Relaxed structures: amorphous Fe67Hf13B10Co10

A learned potential made each cell by melting and quenching, and DFT then relaxed it at 0 K.

A cell of the glass, with its volume free (10 B, 10 Co, 67 Fe and 13 Hf atoms), relaxed in r2SCAN:
100
Lattice="10.7126 0 0 0 10.7126 0 0 0 10.7126" pbc="T T T"
Fe 3.687 1.118 0.028
Fe 8.547 8.936 0.05
Fe 7.143 6.766 0.173
Fe 1.674 10.629 0.319
B 8.975 0.147 0.417
Fe 9.845 6.497 0.535
Co 5.297 10.208 0.568
Fe 10.626 3.907 0.68
Fe 4.997 7.645 0.662
B 7.283 0.039 1.014
Fe 10.485 1.323 1.023
Fe 8.163 1.948 1.105
Fe 4.98 5.3 1.143
Hf 5.624 2.447 1.173
Fe 2.929 8.654 1.335
Co 10.446 9.43 1.284
Hf 7.904 4.567 1.437
Fe 1.738 5.361 1.446
Fe 1.77 2.359 1.501
Fe 6.903 8.82 1.715
B 1.427 9.532 2.3
Co 0.891 7.375 2.407
Hf 3.469 0.586 2.644
Fe 3.409 3.728 2.564
Fe 8.813 7.458 2.59
B 1.02 3.833 2.69
Co 6.234 0.311 2.849
Fe 10.273 5.366 2.773
Fe 6.472 6.671 2.803
Hf 8.872 0.021 2.914
Fe 4.842 8.972 2.93
Fe 9.894 2.792 2.978
Fe 0.77 0.549 3.106
Hf 3.687 6.557 3.104
Fe 5.743 4.426 3.274
Fe 7.471 2.539 3.375
Fe 10.643 8.995 3.906
Fe 2.58 9.253 3.926
Fe 5.128 2.147 3.982
Fe 8.149 4.809 4.037
Fe 1.695 5.145 4.128
Fe 1.747 2.488 4.22
Hf 6.975 8.844 4.49
B 7.946 6.702 4.65
Fe 9.952 6.813 4.784
Co 10.496 4.088 4.923
Fe 3.944 4.179 4.902
Fe 1.614 7.367 4.941
Fe 7.49 0.823 5.082
Fe 10.202 1.318 5.186
Fe 5.131 10.553 5.175
Fe 4.069 8.227 5.378
Fe 6.291 3.532 5.533
Co 1.13 10.422 5.457
Fe 8.552 2.985 5.743
Hf 5.876 6.1 5.678
Fe 9.156 9.8 5.679
Co 3.26 6.038 6.113
B 2.1 8.803 6.226
Hf 3.755 1.827 6.266
Fe 2.033 3.777 6.255
Fe 8.58 5.32 6.438
Fe 0.714 5.794 6.488
Fe 8.063 7.719 6.709
Fe 0.073 8.369 6.678
Co 3.442 10.035 6.825
Fe 6.378 1.653 6.938
Fe 7.075 9.987 7.046
Fe 1.109 1.507 7.06
B 10.445 10.571 7.091
Co 5.414 8.309 7.24
Fe 8.888 1.184 7.359
Fe 4.628 4.234 7.484
Hf 10.431 3.692 7.768
Fe 2.169 7.387 7.824
Fe 7.462 3.524 8.024
Fe 1.416 9.888 8.024
B 2.326 2.97 8.102
Fe 9.869 6.622 8.1
Fe 5.079 0.06 8.202
Co 2.427 5.053 8.18
Fe 6.999 6.228 8.252
Fe 9.101 9.287 8.312
Fe 2.838 1.017 8.693
Fe 4.604 6.446 8.754
Fe 5.236 2.421 9.024
Fe 6.627 8.562 9.232
Fe 10.377 0.315 9.382
Hf 7.283 0.675 9.437
B 8.549 7.36 9.405
Hf 3.666 9.046 9.453
Fe 8.696 5.033 9.578
Fe 0.758 5.494 9.681
Fe 1.115 2.247 9.779
Fe 9.265 2.565 9.795
Fe 5.996 4.656 9.826
Hf 0.58 8.233 9.869
B 7.278 3.112 10.167
Hf 3.241 3.871 10.27
Fe 2.836 6.613 10.474

A cell of the glass, with its volume free (10 B, 10 Co, 67 Fe and 13 Hf atoms), relaxed in r2SCAN:
100
Lattice="10.7264 0 0 0 10.7264 0 0 0 10.7264" pbc="T T T"
Fe 9.76 1.552 0.149
Hf 3.469 8.577 0.143
Fe 9.449 8.216 0.25
Hf 7.116 5.717 0.566
Co 9.116 3.671 0.768
Fe 3.079 2.559 0.851
Fe 5.114 3.864 0.91
Fe 9.62 5.879 0.917
Hf 1.289 6.485 0.853
Fe 3.491 0.224 0.993
Fe 1.115 0.996 1.011
Fe 0.751 3.583 1.139
Fe 0.925 9.322 1.133
Fe 5.738 10.168 1.059
Fe 7.382 1.867 1.346
Fe 9.542 10.265 1.672
Fe 3.772 6.108 1.794
Fe 7.676 8.585 1.838
Fe 5.475 7.712 1.992
B 7.571 10.72 2.217
Fe 2.403 8.251 2.541
B 4.321 9.6 2.483
Fe 10.227 7.834 2.607
Hf 5.04 1.573 2.706
Fe 7.812 3.828 2.817
Co 8.238 6.536 2.931
Hf 9.638 1.712 3.037
Fe 5.953 5.572 3.048
Fe 1.361 2.463 3.176
Hf 2.361 0.012 3.319
Hf 3.305 4.091 3.362
B 2.391 6.325 3.41
Fe 6.188 9.647 3.42
Hf 0.092 5.061 3.487
Fe 0.027 9.856 3.849
Co 7.192 1.166 3.919
Co 8.469 9.707 3.898
Hf 4.061 8.05 4.404
Fe 6.007 3.714 4.501
Fe 1.301 7.598 4.656
B 7.947 2.835 4.802
Co 4.708 10.669 4.808
Co 9.695 7.313 4.935
Fe 8.354 5.13 4.973
Hf 6.986 7.569 5.027
Fe 3.323 1.755 5.086
Co 0.697 1.18 5.227
Fe 9.947 3.189 5.167
Fe 4.688 5.7 5.194
Fe 1.563 3.365 5.485
Fe 2.384 5.558 5.467
B 0.224 9.03 5.617
Fe 8.822 1.084 5.882
Fe 6.044 1.882 5.861
Fe 2.247 9.879 5.891
Fe 6.901 10.299 5.913
Co 8.979 9.089 6.219
Fe 4.116 3.533 6.377
Fe 6.366 5.176 6.583
Hf 10.702 5.411 6.723
B 5.119 7.145 6.694
Fe 4.791 9.292 6.732
Fe 2.942 7.441 6.759
Fe 10.684 10.599 6.971
Hf 8.099 3.395 7.245
Fe 4.364 0.849 7.343
Fe 2.092 1.491 7.308
Fe 8.549 6.88 7.257
Fe 0.613 8.031 7.268
Fe 0.035 2.661 7.455
B 8.283 10.441 7.563
Fe 2.08 4.15 7.797
Fe 4.173 5.491 7.838
Fe 6.974 8.791 7.977
Fe 6.733 1.064 8.053
Fe 2.706 9.47 8.216
Fe 9.285 1.186 8.57
Fe 6.498 6.407 8.589
Fe 4.565 7.847 8.59
Fe 9.436 9.041 8.639
Fe 3.784 2.843 8.906
Fe 2.142 6.652 8.889
Fe 5.859 4.103 9.089
Fe 0.815 0.269 9.189
Fe 8.59 5.072 9.194
Fe 10.24 6.781 9.186
Fe 5.097 10.162 9.273
B 9.638 3.154 9.368
B 8.173 7.403 9.375
Co 3.046 0.74 9.612
Fe 1.255 2.536 9.617
Fe 0.334 4.701 9.597
Co 0.897 8.667 9.606
Fe 7.638 2.666 9.856
Hf 7.762 10.504 10.226
Fe 2.791 4.593 10.283
Fe 4.623 6.149 10.301
Fe 5.405 1.633 10.443
Fe 6.293 8.166 10.374
B 10.218 10.142 10.459

A cell of the glass, with its volume free (10 B, 10 Co, 67 Fe and 13 Hf atoms), relaxed in r2SCAN:
100
Lattice="10.7263 0 0 0 10.7263 0 0 0 10.7263" pbc="T T T"
Fe 1.437 9.544 0.019
Fe 9.303 10.589 0.012
Co 0.99 2.497 0.627
Co 5.603 2.501 0.643
Fe 2.005 6.999 0.55
Fe 4.131 8.992 0.601
Fe 7.917 1.773 0.792
Hf 2.943 4.114 0.928
B 9.945 1.739 1.083
Fe 5.469 5.057 1.146
Hf 7.977 6.114 1.117
Fe 7.515 9.168 1.21
Fe 10.37 8.564 1.3
Hf 3.414 0.883 1.374
Co 9.374 3.846 1.457
Fe 0.685 0.312 1.745
Fe 7.179 3.671 2.174
Fe 2.262 8.848 2.222
Co 5.913 10.682 2.23
B 6.911 1.639 2.531
Co 3.268 6.495 2.458
Hf 0.417 6.29 2.614
Hf 5.511 7.769 2.628
Hf 8.985 0.092 2.763
B 4.062 9.798 2.807
Fe 5.148 2.725 3.085
B 4.083 4.627 3.081
Fe 8.758 7.951 3.067
Hf 0.287 2.974 3.152
Co 2.881 2.706 3.32
Fe 5.967 5.266 3.452
Fe 0.256 9.081 3.562
Fe 8.457 2.443 3.798
Fe 2.252 4.818 4.004
Hf 8.568 5.163 4.002
Fe 7.001 9.381 3.989
Hf 2.064 0.302 4.102
Fe 6.717 1.058 4.529
Fe 3.295 8.676 4.483
Co 4.911 10.286 4.643
Fe 4.045 6.378 4.771
Fe 1.688 7.068 4.785
Fe 10.258 1.023 5.144
Fe 10.044 7.296 5.077
Fe 4.35 4.088 5.153
Fe 9.121 9.611 5.206
Fe 0.315 5.125 5.287
Fe 4.302 1.72 5.35
Fe 7.739 7.573 5.39
Fe 6.798 3.419 5.723
Fe 9.599 3.365 5.747
Fe 6.271 5.715 5.786
Co 5.469 7.908 5.81
Hf 1.735 2.835 5.941
Fe 0.768 9.167 5.91
Fe 8.234 1.571 6.445
B 6.073 1.629 6.484
B 4.538 9.434 6.501
Fe 2.841 10.377 6.499
Fe 2.549 5.318 6.6
Fe 8.774 5.637 6.641
B 0.912 0.486 6.696
Fe 3.003 7.871 6.765
Hf 6.949 9.99 6.784
Fe 0.722 6.868 7.165
Fe 4.204 3.338 7.442
Fe 9.369 8.115 7.499
Fe 9.75 10.499 7.474
Fe 4.708 0.589 7.582
Fe 10.486 2.089 7.633
Fe 0.125 4.561 7.755
Fe 4.652 6.263 7.773
Co 8.524 3.536 7.938
Fe 6.57 4.736 7.927
Fe 6.986 7.246 7.869
Fe 2.373 1.327 7.979
Co 1.175 9.468 8.161
Fe 6.302 2.311 8.417
Fe 5.016 8.794 8.458
Fe 8.338 1.135 8.935
Fe 1.8 3.339 9.023
Fe 2.442 5.653 9.021
Fe 8.649 5.808 9.085
Fe 7.911 9.365 9.052
Fe 2.83 8.033 9.162
B 10.216 9.362 9.33
Fe 0.439 0.705 9.419
Fe 0.452 7.468 9.445
Fe 3.288 10.434 9.46
Fe 4.1 2.056 9.628
Fe 4.754 4.347 9.601
B 6.328 5.779 9.801
Fe 9.735 2.805 9.906
B 2.208 1.51 10.121
Hf 6.007 0.074 10.162
Fe 7.352 3.863 10.199
Fe 6.37 7.787 10.281
Fe 9.016 7.879 10.254
Hf 0.147 5.071 10.511
Fe 4.298 6.651 10.539

A cell of the glass, with its volume free (10 B, 10 Co, 67 Fe and 13 Hf atoms), relaxed in r2SCAN:
100
Lattice="10.7551 0 0 0 10.7551 0 0 0 10.7551" pbc="T T T"
B 3.791 3.058 0.05
Fe 9.793 5.855 0.045
Fe 8.941 3.27 0.106
Fe 1.034 7.032 0.082
Fe 0.231 9.215 0.204
Hf 10.465 1.086 0.479
Fe 7.287 5.265 0.457
B 9.232 8.056 0.457
Fe 6.269 0.421 0.821
Fe 4.717 4.846 0.828
Fe 0.622 3.544 0.862
Fe 7.26 8.997 0.883
Fe 2.487 1.727 1.098
Fe 2.598 8.53 1.076
Fe 4.947 2.331 1.588
Fe 5.53 7.035 1.565
Fe 3.857 10.704 1.619
B 5.442 9.457 1.734
Fe 7.864 2.029 1.908
Fe 2.626 6.235 1.902
Co 2.858 3.856 1.986
Fe 9.035 4.696 1.991
Fe 8.037 6.99 1.992
B 9.832 2.852 2.134
Fe 9.275 9.67 2.123
Fe 1.33 10.306 2.097
Hf 10.726 7.306 2.464
Fe 0.462 4.677 2.852
Hf 6.565 4.207 2.988
Co 9.555 1.014 3.172
Fe 6.774 8.949 3.156
Hf 5.829 0.606 3.405
Hf 1.057 2.093 3.369
Fe 4.378 5.692 3.381
Hf 4.123 8.524 3.487
Fe 3.916 2.534 3.698
Fe 2.896 0.181 3.993
Fe 8.908 5.855 4.039
Fe 9.16 3.323 4.16
Fe 8.669 8.256 4.151
Fe 2.445 4.607 4.291
Fe 2.015 7.134 4.295
Fe 6.369 6.701 4.427
Hf 0.31 9.775 4.492
B 0.413 5.618 4.577
Fe 8.195 10.584 4.56
Fe 7.212 2.175 5.344
Fe 10.525 7.407 5.319
Co 0.474 3.681 5.441
Fe 6.089 9.408 5.516
Fe 2.453 2.427 5.596
Fe 4.136 6.82 5.648
Fe 4.507 0.908 5.664
Fe 7.495 4.665 5.666
Fe 9.921 1.178 5.751
Hf 4.719 3.967 5.924
Fe 3.248 9.259 5.938
Fe 9.78 5.428 6.174
Fe 8.005 7.093 6.188
Fe 1.698 0.322 6.253
Fe 1.669 5.757 6.291
B 6.004 7.627 6.381
Co 9.19 9.213 6.423
Fe 9.093 3.124 6.829
Fe 7.666 0.266 6.976
B 2.687 7.508 7.026
Co 0.933 8.44 6.997
Fe 6.049 5.886 7.24
B 9.821 7.35 7.27
B 0.119 4.253 7.366
Fe 0.623 2.117 7.47
Fe 5.784 1.763 7.616
Co 2.147 3.923 7.644
Fe 3.346 1.692 7.665
Fe 5.084 10.28 7.66
Fe 6.868 3.683 7.779
Fe 4.576 7.969 7.822
Fe 3.519 5.859 7.955
Fe 7.174 8.672 8.015
Co 2.795 10.183 8.199
Hf 10.64 10.42 8.304
Fe 0.517 6.146 8.356
Hf 8.521 5.411 8.508
Fe 8.689 1.866 8.811
Fe 4.345 3.646 8.756
Fe 2.204 8.097 9.086
Co 9.862 7.936 9.182
Fe 6.811 0.188 9.265
Fe 10.683 3.682 9.286
Fe 5.575 5.75 9.508
Fe 1.917 2.136 9.587
Fe 4.319 1.112 9.881
Hf 2.275 4.882 10.119
Fe 7.53 7.352 10.065
Co 8.762 9.977 10.143
Hf 4.878 9.099 10.177
Hf 6.385 2.927 10.274
Fe 2.191 10.503 10.426
Co 3.729 6.902 10.478
B 8.054 1.182 10.7
